Relaxed structures from a DFT study of interstitial H near the interface of SiO2 on 4H-SiC(1-100)

They can include metastable forms and reference structures, such as a clean host or a free molecule. Learned potentials proposed many of the starting structures, and made any amorphous part.

A periodic cell (C80H5O69Si112, charge -1), relaxed in r2SCAN:
266
Lattice="12.3112 0 0 0 10.0772 0 -0.1149 0.7693 25.09" pbc="T T T"
Si 7.612 5.192 0.179
Si 4.518 5.306 0.18
C 7.751 7.098 0.2
C 1.477 7.2 0.239
C 4.59 7.218 0.162
H 3.018 10.052 0.175
Si 1.468 5.309 0.309
Si 10.735 5.166 0.351
C 10.731 7.058 0.377
C 6.064 4.603 1.048
Si 6.08 2.718 1.136
Si 3.015 2.805 1.123
C 9.138 4.565 1.125
Si 3.04 7.786 1.136
Si 6.149 7.799 1.056
Si 9.169 2.72 1.225
Si 12.282 2.67 1.156
C 12.287 4.556 1.169
C 3.022 4.699 1.183
Si 9.2 7.783 1.2
Si 12.269 7.781 1.19
C 3.026 9.654 1.199
C 6.15 9.682 1.159
C 9.176 9.678 1.18
C 12.22 9.659 1.194
Si 1.483 0.218 2.046
Si 4.575 0.228 2.026
C 1.514 2.111 2.028
C 4.537 2.127 2.004
Si 7.647 0.215 2.092
Si 10.708 0.209 2.099
C 7.615 2.112 2.063
C 10.728 2.104 2.067
Si 6.093 5.244 2.875
Si 9.162 5.237 2.916
Si 12.267 5.224 2.949
Si 3.027 5.275 2.949
C 6.131 7.143 2.851
C 9.19 7.134 2.948
C 12.27 7.125 2.945
C 3.035 7.163 2.92
Si 1.496 2.731 3.818
Si 4.551 2.736 3.802
Si 7.627 2.731 3.827
Si 10.723 2.727 3.834
C 1.494 4.621 3.839
C 4.567 4.627 3.803
C 7.624 4.62 3.797
C 10.709 4.615 3.812
Si 1.495 7.772 3.832
Si 4.583 7.779 3.788
Si 7.644 7.762 3.815
Si 10.73 7.757 3.842
C 7.646 9.65 3.845
C 1.481 9.66 3.823
C 4.574 9.667 3.805
C 10.717 9.646 3.854
Si 3.027 0.21 4.708
Si 6.101 0.213 4.715
Si 9.181 0.207 4.736
Si 12.261 0.209 4.73
C 3.025 2.107 4.699
C 6.089 2.107 4.692
C 9.174 2.104 4.702
C 12.264 2.107 4.706
Si 10.714 5.25 5.598
Si 1.484 5.252 5.62
Si 4.564 5.254 5.587
Si 7.632 5.252 5.585
C 1.489 7.147 5.61
C 7.641 7.144 5.587
C 10.724 7.142 5.61
C 4.574 7.151 5.572
Si 3.017 2.731 6.479
Si 6.091 2.73 6.469
Si 9.175 2.73 6.478
Si 12.254 2.731 6.487
C 3.029 4.624 6.494
C 6.095 4.619 6.463
C 9.176 4.621 6.471
C 12.246 4.622 6.494
Si 3.034 7.77 6.494
Si 6.107 7.773 6.48
Si 9.18 7.769 6.493
Si 12.258 7.769 6.513
C 3.021 9.658 6.484
C 6.102 9.66 6.484
C 9.184 9.656 6.5
C 12.258 9.657 6.501
C 4.556 2.107 7.341
C 7.634 2.105 7.347
C 1.477 2.107 7.361
C 10.71 2.111 7.36
Si 1.483 10.29 7.396
Si 4.559 10.288 7.374
Si 7.643 10.288 7.379
Si 10.723 10.29 7.399
Si 6.093 5.253 8.239
C 6.114 7.146 8.246
Si 3.029 5.252 8.291
Si 9.178 5.256 8.257
Si 12.239 5.253 8.286
C 3.036 7.146 8.276
C 9.18 7.148 8.262
C 12.251 7.146 8.292
Si 1.462 2.723 9.145
Si 4.546 2.735 9.11
Si 7.63 2.731 9.121
Si 10.704 2.738 9.143
C 1.466 4.617 9.149
C 7.628 4.62 9.092
C 4.559 9.652 9.136
C 7.649 9.658 9.15
C 4.585 4.625 9.167
C 10.693 4.63 9.188
Si 1.49 7.775 9.177
Si 4.592 7.767 9.159
Si 7.646 7.774 9.157
Si 10.703 7.775 9.185
C 1.478 9.661 9.174
C 10.728 9.659 9.171
C 3.017 2.101 9.975
C 6.079 2.095 9.956
C 9.164 2.102 10.003
C 12.222 2.121 10.021
Si 6.095 10.287 10.009
Si 3.023 10.282 10.06
Si 9.194 10.294 10.051
Si 12.26 10.296 10.108
Si 7.625 5.257 10.845
Si 1.472 5.255 10.927
C 4.641 7.143 10.937
C 7.655 7.156 10.939
Si 4.625 5.248 10.986
Si 10.691 5.279 11.002
C 1.499 7.149 10.951
C 10.678 7.163 10.981
Si 2.976 2.719 11.742
Si 6.047 2.697 11.708
C 3.031 4.619 11.747
Si 9.188 2.697 11.78
Si 12.228 2.751 11.818
C 9.102 4.577 11.763
Si 3.09 7.746 11.808
Si 6.148 7.824 11.842
Si 12.244 7.763 11.825
C 3.06 9.613 11.82
C 6.111 9.697 11.78
C 9.199 9.711 11.842
C 6.195 4.572 11.857
C 12.227 4.652 11.887
Si 9.155 7.838 11.871
C 12.245 9.609 11.888
C 1.445 2.006 12.435
C 4.525 2.126 12.628
C 7.588 2.128 12.61
C 10.706 2.091 12.688
Si 4.561 10.311 12.685
Si 7.63 10.345 12.671
Si 1.508 10.161 12.786
Si 10.761 10.296 12.804
O 8.692 4.97 13.141
O 3.296 6.952 13.243
O 12.175 7.047 13.305
Si 3.022 5.364 13.441
Si 7.155 4.458 13.519
O 6.376 7.505 13.475
O 8.964 7.583 13.509
Si 0.079 5.459 13.587
H 10.694 2.515 13.701
O 1.307 1.397 13.783
O 7.324 2.846 13.866
O 1.743 9.04 14.015
O 1.577 5.181 14.148
H 4.603 9.846 14.09
Si 4.016 2.897 14.226
O 7.598 9.742 14.194
O 4.152 4.556 14.284
Si 7.65 8.114 14.339
O 10.84 9.817 14.383
H 2.601 2.703 14.48
O 11.426 5.057 14.827
O 6.652 5.061 14.898
O 4.788 2.264 15.489
Si 1.8 8.756 15.576
O 2.795 7.488 15.882
O 7.667 7.838 15.939
Si 11.235 9.393 15.901
O 0.254 8.462 16.027
Si 11.481 4.675 16.393
O 2.411 10.021 16.447
O 11.108 3.102 16.502
Si 6.268 5.11 16.462
O 5.223 6.339 16.586
O 9.98 8.689 16.62
O 11.568 0.594 16.821
Si 4.052 7.38 16.907
Si 4.449 2.814 16.967
O 3.128 3.755 17.085
O 0.647 4.87 17.074
O 7.707 5.218 17.127
O 4.665 8.901 17.074
O 10.377 5.504 17.23
Si 8.532 8.361 17.242
O 5.671 3.821 17.267
Si 11.795 2.01 17.474
Si 3.607 10.068 17.551
O 1.052 2.358 17.693
O 4.263 1.452 17.83
Si 1.69 3.847 17.799
Si 8.97 5.553 18.025
O 7.799 9.639 17.991
O 3.375 6.978 18.333
O 8.722 7.149 18.349
O 11.14 2.148 18.943
O 3.061 9.554 18.997
O 8.982 4.4 19.186
O 1.908 4.268 19.351
Si 3.345 8.05 19.544
Si 8.065 10.233 19.51
O 9.642 9.835 19.622
O 7.938 1.821 19.783
O 4.825 7.984 20.179
Si 8.618 3.276 20.325
O 11.721 8.174 20.343
Si 11.343 2.174 20.544
O 2.12 7.673 20.504
O 7.081 9.365 20.524
Si 10.713 9.4 20.747
Si 1.274 4.342 20.834
O 0.257 3.1 21.032
O 0.46 5.748 20.988
O 11.588 0.655 21.07
O 9.959 2.8 21.107
Si 0.642 7.36 21.06
Si 6.135 8.139 21.098
O 6.914 6.709 21.231
O 7.816 4.209 21.431
O 2.484 4.175 21.934
O 9.706 9.005 21.941
Si 7.799 5.682 22.148
O 9.236 6.466 22.333
O 0.616 7.886 22.578
O 5.521 8.368 22.575
Si 9.384 7.925 23.065
O 2.926 8.978 23.115
Si 2.748 4.533 23.488
Si 1.392 8.798 23.645
Si 4.463 8.952 23.625
O 7.308 5.501 23.699
O 0.748 10.31 23.682
O 4.938 10.525 23.742
O 4.092 5.45 23.756
O 7.625 0.923 23.859
O 10.475 0.889 23.892
O 1.452 5.437 23.897
O 8.009 8.275 23.901
H 10.673 5.522 24.029
O 10.658 8.148 24.049
Si 6.149 1.144 24.557
Si 11.967 1.051 24.565
Si 9.05 1.227 24.603
O 2.855 3.285 24.563
O 5.94 2.755 24.743
O -0.105 2.671 24.763
O 9.061 2.85 24.811

A periodic cell (C80H5O69Si112, charge -1), relaxed in r2SCAN:
266
Lattice="12.3112 0 0 0 10.0772 0 -0.1149 0.7693 25.09" pbc="T T T"
Si 7.641 5.173 0.179
Si 4.539 5.285 0.174
C 7.777 7.08 0.197
C 1.5 7.192 0.241
C 4.617 7.199 0.154
H 3.044 10.039 0.177
Si 1.491 5.302 0.316
Si 10.76 5.153 0.354
C 10.754 7.044 0.38
Si 6.106 2.702 1.139
Si 3.037 2.794 1.126
C 6.089 4.586 1.052
C 9.164 4.551 1.136
Si 3.066 7.772 1.128
Si 6.175 7.78 1.05
Si -0.006 2.661 1.163
Si 9.195 2.707 1.23
C 0 4.546 1.181
C 3.045 4.687 1.191
Si 9.224 7.768 1.199
Si 12.293 7.77 1.187
C 3.053 9.641 1.202
C 12.244 9.65 1.195
C 6.176 9.664 1.163
C 9.202 9.664 1.182
Si 1.507 0.205 2.044
Si 4.602 0.214 2.025
C 1.538 2.098 2.038
C 4.561 2.113 2.01
Si 7.674 0.199 2.092
Si 10.733 0.196 2.098
C 7.642 2.096 2.072
C 10.752 2.091 2.078
Si 6.119 5.228 2.875
Si 9.188 5.223 2.92
C 6.156 7.128 2.855
C 12.293 7.113 2.949
C 3.06 7.15 2.921
Si 12.29 5.212 2.953
Si 3.052 5.262 2.952
C 9.214 7.12 2.953
Si 1.519 2.718 3.822
Si 4.577 2.721 3.803
Si 7.657 2.717 3.833
Si 10.748 2.714 3.84
C 1.517 4.608 3.848
C 4.592 4.612 3.809
C 7.651 4.605 3.806
C 10.734 4.602 3.823
Si 7.67 7.746 3.815
Si 10.754 7.743 3.841
Si 1.519 7.758 3.829
Si 4.609 7.763 3.785
C 1.505 9.647 3.826
C 4.601 9.652 3.808
C 7.674 9.635 3.85
C 10.742 9.632 3.858
Si 3.052 0.196 4.704
Si 6.129 0.198 4.713
Si 9.209 0.193 4.74
Si 12.284 0.196 4.729
C 3.049 2.092 4.705
C 6.118 2.092 4.696
C 9.205 2.091 4.723
C 12.287 2.094 4.718
Si 1.506 5.238 5.623
Si 4.59 5.239 5.588
Si 7.661 5.237 5.591
Si 10.739 5.236 5.603
C 1.511 7.133 5.613
C 4.598 7.136 5.575
C 7.669 7.13 5.593
C 10.747 7.128 5.615
Si 3.042 2.717 6.479
Si 6.125 2.715 6.466
Si 9.21 2.717 6.5
Si 12.276 2.719 6.494
C 3.052 4.608 6.5
C 6.121 4.603 6.469
C 9.205 4.607 6.488
C 12.268 4.609 6.506
Si 3.057 7.754 6.489
Si 6.133 7.757 6.479
Si 9.208 7.755 6.498
Si 12.28 7.754 6.513
C 3.045 9.643 6.485
C 6.131 9.644 6.485
C 9.214 9.643 6.51
C 12.28 9.642 6.505
C 4.588 2.09 7.333
C 1.496 2.092 7.368
C 7.664 2.092 7.36
C 10.749 2.1 7.406
Si 1.504 10.274 7.387
Si 4.587 10.271 7.362
Si 7.671 10.275 7.38
Si 10.75 10.278 7.409
Si 6.118 5.236 8.241
C 6.139 7.129 8.247
Si 3.048 5.235 8.291
Si 9.206 5.24 8.273
Si 12.258 5.238 8.294
C 3.055 7.13 8.274
C 9.208 7.134 8.275
C 12.268 7.131 8.298
Si 1.482 2.71 9.143
Si 4.588 2.717 9.089
Si 7.661 2.719 9.133
C 7.652 4.607 9.101
Si 4.614 7.744 9.148
C 4.59 9.628 9.126
Si 10.748 2.725 9.202
C 1.484 4.601 9.161
C 4.603 4.606 9.17
C 10.723 4.618 9.222
Si 1.508 7.756 9.169
Si 7.671 7.76 9.159
Si 10.725 7.761 9.202
C 1.495 9.643 9.167
C 7.677 9.646 9.151
C 10.752 9.65 9.189
C 3.049 2.06 9.923
C 6.105 2.082 9.963
C 9.192 2.091 10.034
Si 3.055 10.24 10.023
Si 6.123 10.276 10.001
C -0.02 2.112 10.123
Si -0.03 10.284 10.11
Si 9.212 10.284 10.066
Si 1.474 5.248 10.938
Si 7.64 5.246 10.851
C 1.509 7.14 10.945
C 4.651 7.125 10.928
C 7.671 7.145 10.939
Si 4.639 5.231 10.988
Si 10.714 5.271 11.039
C 10.702 7.164 11.011
Si 3.029 2.711 11.626
Si 6.059 2.685 11.721
Si 9.205 2.696 11.814
C 3.028 4.601 11.752
C 9.112 4.573 11.782
Si 3.102 7.711 11.79
Si -0.039 7.78 11.834
Si 6.158 7.815 11.828
C 3.065 9.582 11.803
C 6.129 9.688 11.763
C 6.199 4.558 11.852
C -0.053 4.665 11.949
Si 9.159 7.83 11.896
C -0.03 9.642 11.907
C 9.213 9.706 11.854
Si -0.024 2.768 11.951
C 4.51 2.1 12.598
C 7.594 2.125 12.639
C 1.605 2.062 12.659
C 10.726 2.103 12.736
Si 1.56 10.235 12.719
Si 4.585 10.287 12.662
Si 7.637 10.336 12.688
Si 10.749 10.306 12.838
O 8.682 4.955 13.151
O 3.285 6.937 13.24
O 12.236 7.123 13.332
O 6.34 7.503 13.449
Si 7.137 4.46 13.523
Si 2.986 5.346 13.466
O 8.925 7.566 13.518
Si 0.067 5.525 13.655
H 10.668 2.494 13.764
O 2.122 2.553 13.944
O 7.288 2.848 13.888
Si 3.761 2.783 14.142
H 4.627 9.827 14.063
O 1.561 5.264 14.203
O 1.747 9.715 14.233
O 7.575 9.721 14.196
O 4.004 4.41 14.328
Si 7.601 8.089 14.35
O 10.775 9.845 14.398
O 11.372 5.126 14.834
O 6.593 5.151 14.833
O 4.19 2.074 15.497
Si 1.717 9.063 15.714
O 2.729 7.771 15.773
H 0.294 1.471 15.914
O 7.506 7.797 15.932
O 0.187 8.652 16.031
Si 11.053 9.415 15.965
O 10.978 3.085 16.415
Si 11.326 4.637 16.397
Si 6.081 5.168 16.368
O 5.021 6.397 16.449
O 9.866 8.423 16.435
Si 3.947 7.531 16.832
O 2.304 10.12 16.801
Si 4.188 2.84 16.933
O 5.486 3.78 16.941
O 2.961 3.868 17.102
O 0.455 4.892 17.141
O 10.136 5.453 17.126
O 4.625 9.014 17.098
O 10.942 10.554 17.081
Si 11.834 1.876 17.183
O 7.428 5.254 17.199
Si 8.454 8.29 17.209
Si 3.617 10.153 17.752
O 4.218 1.571 17.949
O 0.997 2.397 17.862
Si 1.53 3.895 17.871
O 7.782 9.609 17.932
Si 8.783 5.507 17.996
O 3.234 7.11 18.231
O 8.603 7.11 18.346
O 11.128 2.183 18.777
O 8.824 4.349 19.138
O 3.245 9.592 19.231
O 1.867 4.42 19.375
Si 8.033 10.175 19.468
Si 3.347 8.003 19.575
O 9.584 9.732 19.611
O 7.893 1.75 19.782
O 4.825 7.717 20.162
Si 11.35 2.159 20.342
Si 8.601 3.21 20.291
O 11.705 8.134 20.344
O 7.019 9.281 20.448
O 2.101 7.612 20.502
Si 10.706 9.385 20.706
Si 1.225 4.335 20.849
O 11.585 0.644 20.943
O 9.977 2.763 21.001
O 0.246 3.067 20.964
O 0.404 5.729 21.095
Si 0.618 7.333 21.074
Si 6.128 8.037 21.057
O 6.951 6.644 21.251
O 7.86 4.144 21.462
O 2.451 4.141 21.947
O 9.737 9.006 21.953
Si 7.846 5.622 22.154
O 9.266 6.442 22.351
O 5.51 8.336 22.526
O 0.619 7.902 22.582
Si 9.404 7.914 23.056
O 2.946 8.967 23.119
Si 2.748 4.51 23.484
Si 1.411 8.797 23.64
Si 4.488 8.926 23.602
O 7.348 5.46 23.713
O 0.783 10.315 23.692
O 4.976 10.494 23.739
O 4.1 5.422 23.76
O 7.653 0.91 23.864
O 10.503 0.88 23.896
O 1.467 5.426 23.913
O 8.024 8.261 23.901
H 10.702 5.5 24.037
O 10.67 8.136 24.058
Si 11.993 1.049 24.56
Si 6.177 1.123 24.555
Si 9.079 1.215 24.6
O 2.867 3.268 24.574
O -0.083 2.667 24.774
O 5.962 2.733 24.752
O 9.087 2.837 24.82

A periodic cell (C80H5O69Si112, net moment 1 μB), relaxed in r2SCAN:
266
Lattice="12.3112 0 0 0 10.0772 0 -0.1149 0.7693 25.09" pbc="T T T"
Si 7.644 5.176 0.18
Si 4.551 5.286 0.171
C 7.782 7.08 0.205
C 1.512 7.189 0.237
C 4.627 7.199 0.154
H 3.057 10.034 0.172
Si 10.769 5.151 0.346
Si 1.5 5.299 0.309
C 10.763 7.043 0.371
C 6.098 4.583 1.048
Si 6.118 2.699 1.136
Si 3.049 2.788 1.114
C 9.173 4.547 1.124
Si 3.077 7.768 1.13
Si 6.185 7.779 1.054
Si 0.006 2.657 1.156
Si 9.205 2.703 1.226
C 0.01 4.542 1.17
C 3.056 4.682 1.18
Si 9.235 7.764 1.199
Si 12.302 7.766 1.183
C 3.065 9.636 1.196
C 12.255 9.644 1.191
C 6.189 9.662 1.158
C 9.213 9.659 1.179
Si 1.52 0.199 2.039
Si 4.614 0.209 2.02
C 1.551 2.092 2.026
C 4.572 2.107 2
Si 7.685 0.195 2.09
Si 10.745 0.191 2.095
C 7.653 2.091 2.067
C 10.765 2.086 2.07
Si -0.008 5.204 2.946
Si 6.131 5.221 2.874
Si 9.201 5.215 2.915
Si 3.066 5.253 2.946
C -0.005 7.105 2.941
C 3.075 7.141 2.916
C 6.169 7.12 2.852
C 9.228 7.112 2.948
Si 1.536 2.709 3.813
Si 4.59 2.712 3.796
Si 7.669 2.708 3.829
Si 10.764 2.705 3.833
C 1.531 4.598 3.84
C 4.606 4.603 3.804
C 7.664 4.596 3.802
C 10.748 4.593 3.816
Si 1.534 7.749 3.822
Si 7.684 7.738 3.812
Si 10.769 7.734 3.837
Si 4.623 7.755 3.782
C 1.522 9.637 3.818
C 4.615 9.643 3.801
C 7.687 9.626 3.845
C 10.757 9.623 3.852
Si -0.008 0.185 4.72
Si 3.068 0.186 4.697
Si 6.142 0.188 4.708
Si 9.223 0.182 4.731
C -0.004 2.082 4.708
C 3.065 2.082 4.699
C 6.128 2.082 4.694
C 9.22 2.08 4.709
Si 1.524 5.225 5.617
Si 4.607 5.227 5.584
Si 7.677 5.225 5.588
Si 10.756 5.223 5.599
C 1.53 7.12 5.605
C 4.616 7.124 5.569
C 7.685 7.117 5.589
C 10.766 7.114 5.609
Si -0.009 2.703 6.485
Si 3.061 2.704 6.475
Si 6.136 2.702 6.467
Si 9.227 2.702 6.482
C -0.025 4.593 6.503
C 3.07 4.595 6.494
C 6.137 4.59 6.47
C 9.222 4.592 6.485
Si -0.011 7.738 6.503
Si 3.076 7.741 6.479
Si 6.149 7.744 6.473
Si 9.226 7.739 6.49
C -0.008 9.627 6.495
C 3.065 9.629 6.475
C 6.146 9.632 6.48
C 9.23 9.627 6.499
C 4.596 2.078 7.346
C 7.683 2.076 7.342
C 1.524 2.077 7.37
C 10.77 2.081 7.376
Si 1.528 10.259 7.377
Si 4.602 10.26 7.357
Si 7.688 10.26 7.368
Si 10.771 10.258 7.389
Si 6.138 5.22 8.242
C 6.157 7.113 8.244
Si -0.032 5.218 8.294
Si 3.068 5.22 8.282
Si 9.225 5.221 8.27
C -0.018 7.11 8.288
C 3.078 7.115 8.264
C 9.228 7.113 8.267
Si 1.516 2.69 9.149
Si 4.592 2.703 9.111
Si 7.69 2.699 9.109
C 7.676 4.588 9.11
Si 4.633 7.734 9.14
Si 7.69 7.741 9.148
C 4.607 9.62 9.124
C 7.695 9.626 9.139
Si 10.772 2.702 9.158
C 1.509 4.581 9.158
C 4.618 4.591 9.171
C 10.738 4.594 9.229
Si 1.534 7.737 9.154
Si 10.75 7.73 9.185
C 1.525 9.624 9.158
C 10.777 9.617 9.165
C 6.135 2.076 9.942
C 3.06 2.057 10.002
C 9.232 2.057 9.983
Si 3.076 10.236 10.026
Si 6.145 10.265 9.99
Si 9.239 10.252 10.034
C -0.009 2.081 10.074
Si -0.009 10.253 10.072
Si 1.506 5.221 10.928
Si 7.66 5.23 10.863
C 1.54 7.116 10.93
C 4.667 7.111 10.923
C 7.693 7.123 10.93
Si 4.649 5.22 10.975
C 10.732 7.117 10.999
Si 10.728 5.231 11.061
Si 6.138 2.683 11.693
C 6.142 9.654 11.745
Si 3.053 2.705 11.754
Si 9.24 2.654 11.76
C 9.107 4.517 11.821
C 3.052 4.586 11.77
Si -0.008 7.734 11.81
Si 3.123 7.699 11.783
Si 6.177 7.796 11.813
C 3.091 9.577 11.813
C 9.256 9.637 11.817
Si -0.023 2.719 11.872
C -0.018 4.62 11.939
C 6.213 4.577 11.862
Si 9.194 7.777 11.869
C -0.006 9.595 11.874
C 7.674 1.981 12.397
C 4.592 2.094 12.587
Si 7.681 10.268 12.62
C 1.541 2.036 12.673
C 10.749 2.055 12.686
Si 1.564 10.219 12.671
Si 4.625 10.28 12.665
Si 10.772 10.261 12.77
O 8.648 4.688 13.236
O 3.29 6.937 13.237
O -0.01 7.074 13.313
O 6.368 7.519 13.444
Si 3.045 5.331 13.462
O 8.958 7.472 13.495
Si 7.031 4.551 13.606
Si 0.146 5.473 13.63
H 10.693 2.461 13.705
O 1.571 2.551 14.044
H 4.662 9.83 14.073
Si 4.804 2.97 14.162
O 1.631 5.235 14.232
O 7.654 9.69 14.15
O 1.712 9.817 14.243
O 6.431 3.16 14.293
O 4.205 4.516 14.258
Si 7.661 8.058 14.333
O 10.815 9.801 14.345
H 1.877 1.844 14.63
O 11.408 5.091 14.794
O 6.84 5.474 14.922
O 4.14 2.195 15.409
O 2.809 7.839 15.728
Si 1.749 9.064 15.673
O 7.673 7.869 15.946
Si 11.191 9.445 15.882
O 0.238 8.551 15.963
Si 11.276 4.733 16.363
Si 6.132 5.335 16.384
O 10.953 3.151 16.49
O 5.095 6.574 16.46
O 9.975 8.734 16.635
O 11.543 0.683 16.733
Si 4.124 2.987 16.836
O 5.418 3.939 16.818
Si 3.997 7.672 16.828
O 2.243 10.186 16.752
O 2.889 4.01 17.006
O 10.026 5.516 17.003
O 4.612 9.184 17.078
O 0.361 5.014 17.178
Si 8.52 8.409 17.254
O 7.329 5.339 17.431
Si 11.693 2.084 17.451
O 0.932 2.506 17.647
Si 3.561 10.287 17.713
Si 1.494 4.021 17.806
O 4.095 1.736 17.877
Si 8.781 5.598 18.037
O 7.786 9.696 17.972
O 3.256 7.248 18.21
O 8.698 7.209 18.369
O 11.073 2.14 18.933
O 8.959 4.417 19.156
O 3.202 9.729 19.196
O 1.828 4.375 19.345
Si 8.04 10.259 19.507
Si 3.346 8.144 19.56
O 9.612 9.846 19.627
O 7.914 1.843 19.775
O 4.828 7.884 20.141
Si 8.594 3.298 20.312
O 11.707 8.203 20.345
Si 11.311 2.193 20.535
O 2.099 7.716 20.466
O 7.041 9.373 20.487
Si 10.689 9.419 20.752
Si 1.237 4.381 20.851
O 0.229 3.126 20.999
O 0.435 5.787 21.031
O 11.56 0.68 21.067
O 9.936 2.832 21.097
Si 0.633 7.397 21.061
Si 6.131 8.122 21.067
O 6.945 6.718 21.218
O 7.799 4.223 21.419
O 2.467 4.178 21.923
O 9.691 9.014 21.948
Si 7.81 5.689 22.147
O 9.254 6.461 22.334
O 5.517 8.36 22.538
O 0.629 7.917 22.577
Si 9.394 7.92 23.066
O 2.955 8.971 23.113
Si 2.764 4.522 23.479
Si 1.425 8.803 23.648
Si 4.491 8.94 23.619
O 4.114 5.432 23.747
O 7.324 5.499 23.698
O 0.793 10.319 23.687
O 4.976 10.508 23.742
O 7.663 0.908 23.857
O 10.512 0.879 23.889
O 1.476 5.431 23.896
O 8.018 8.262 23.906
H 10.708 5.508 24.024
O 10.672 8.14 24.045
Si 12.001 1.046 24.564
Si 6.188 1.126 24.555
Si 9.087 1.212 24.6
O 2.878 3.273 24.553
O 5.979 2.736 24.744
O -0.074 2.665 24.764
O 9.097 2.834 24.813
